Relaxed structures from a DFT study of Ni(Me-amd)2 adsorbed on Ni-terminated δ-Ni2Si(100) (axes b < a < c) precovered with 6.4 CH3 per nm²

They can include metastable forms and reference structures, such as a clean host or a free molecule. Learned potentials proposed many of the starting structures, and made any amorphous part.

A slab (C10H30Ni72Si36), relaxed in rev-vdW-DF2 with the first 48 atoms held:
148
Lattice="13.1821 0 0 -5.6624 11.904 0 0 0 25" pbc="T T F"
Ni -0.02 1.707 6
Ni 10.021 3.691 6
Ni 6.881 5.675 6
Ni 3.74 7.659 6
Ni 0.599 9.643 6
Ni -2.542 11.627 6
Ni 4.464 1.849 6.646
Ni 1.323 3.833 6.646
Ni -1.818 5.817 6.646
Ni 8.223 7.801 6.646
Ni 5.083 9.785 6.646
Ni 1.942 11.769 6.646
Si 8.826 1.8 6.872
Si 5.686 3.784 6.872
Si 2.545 5.768 6.872
Si -0.596 7.752 6.872
Si -3.737 9.736 6.872
Si 6.305 11.72 6.872
Si 2.235 1.8 7.232
Si -0.905 3.784 7.232
Si 9.136 5.768 7.232
Si 5.995 7.752 7.232
Si 2.854 9.736 7.232
Si -0.286 11.72 7.232
Ni 11.055 1.849 7.459
Ni 7.914 3.833 7.459
Ni 4.773 5.817 7.459
Ni 1.632 7.801 7.459
Ni -1.508 9.785 7.459
Ni -4.649 11.769 7.459
Ni 6.571 1.707 8.104
Ni 3.43 3.691 8.104
Ni 0.289 5.675 8.104
Ni -2.851 7.659 8.104
Ni 7.19 9.643 8.104
Ni 4.049 11.627 8.104
Ni 3.47 0.277 8.508
Ni 0.33 2.261 8.508
Ni 10.371 4.245 8.508
Ni 7.23 6.229 8.508
Ni 4.09 8.213 8.508
Ni 0.949 10.197 8.508
Ni 12.169 0.135 9.154
Ni 9.028 2.119 9.154
Ni 5.887 4.103 9.154
Ni 2.747 6.087 9.154
Ni -0.394 8.071 9.154
Ni -3.535 10.055 9.154
Si 7.79 0.175 9.331
Si -1.627 6.123 9.329
Si 8.428 8.107 9.34
Si 5.269 10.084 9.313
Si 4.651 2.147 9.368
Si 1.535 4.152 9.432
Si 1.193 0.166 9.786
Si 11.253 2.143 9.759
Si 8.097 4.14 9.787
Si 4.922 6.116 9.774
Si 1.828 8.059 9.77
Si -1.305 10.081 9.786
Ni 6.194 8.059 9.936
Ni 3.027 10.033 9.922
Ni 5.576 0.095 9.995
Ni 2.399 2.088 10.002
Ni -0.711 4.072 9.951
Ni 9.311 6.052 9.964
Ni 10.021 0.249 10.502
Ni 6.879 2.247 10.532
Ni 3.777 4.125 10.517
Ni 0.541 6.152 10.527
Ni -2.508 8.203 10.515
Ni 7.549 10.15 10.555
Ni 10.098 3.714 11.017
Ni 6.84 5.747 11.034
Ni 3.828 7.832 11.015
Ni 0.696 9.647 11.04
Ni -2.489 11.713 10.975
Ni 0.01 1.838 11.053
Ni 4.482 1.802 11.622
Ni -1.842 5.783 11.562
Ni 8.184 7.752 11.585
Ni 5.037 9.829 11.561
Ni 1.968 11.719 11.591
Ni 1.406 3.916 11.695
Si 6.294 11.708 11.921
Si 8.809 1.766 11.974
Si 5.646 3.791 12.092
Ni 4.574 5.833 12.139
Ni 1.724 7.588 12.109
Si -0.57 7.72 12.071
Si -3.794 9.64 12.105
Ni 7.911 3.832 12.197
Ni -1.526 9.781 12.205
Ni -4.656 11.73 12.208
Si 5.919 7.705 12.312
Si 2.261 1.821 12.398
Ni 11.054 1.847 12.387
Si -0.882 3.77 12.354
Si 9.155 5.786 12.37
Si 2.83 9.709 12.41
Si -0.234 11.738 12.405
Ni -2.806 7.671 12.815
Ni 6.669 1.72 12.914
Ni 0.226 5.719 12.915
Ni 7.126 9.62 12.877
Ni 4.16 11.757 12.901
Ni 3.525 3.665 12.957
Si 2.537 5.715 13.256
C 1.61 0.955 14.026
H -4.657 11.897 14.034
H 8.01 4.02 14.08
C 8.616 4.973 14.062
H -1.474 9.996 14.085
C -0.806 10.907 14.065
C 6.223 8.209 14.211
C 10.662 1.128 14.325
C -0.648 4.278 14.272
C 2.614 9.61 14.332
H 0.96 1.69 14.521
H 6.784 9.159 14.546
H 9.528 4.747 14.631
H -0.189 5.273 14.603
H 8 5.706 14.603
H 1.659 9.113 14.566
H 0.096 10.621 14.618
H -1.357 11.681 14.618
H 10.12 0.223 14.742
H 2.479 0.736 14.657
H 11.684 1.045 14.72
H -1.657 4.294 14.704
H 6.777 7.386 14.681
H 5.233 8.306 14.673
C 6.938 1.516 14.831
H 10.148 1.992 14.769
H -0.038 3.507 14.762
H 3.424 9.031 14.794
H 2.594 10.615 14.785
C 3.611 3.264 14.874
H 4.034 2.257 14.99
H 7.078 0.474 15.149
C 2.576 6.196 15.124
H 7.808 2.105 15.162
H 6.026 1.922 15.298
H 4.285 3.998 15.341
H 2.015 7.12 15.309
H 2.627 3.304 15.363
H 3.617 6.337 15.456
H 2.133 5.394 15.732
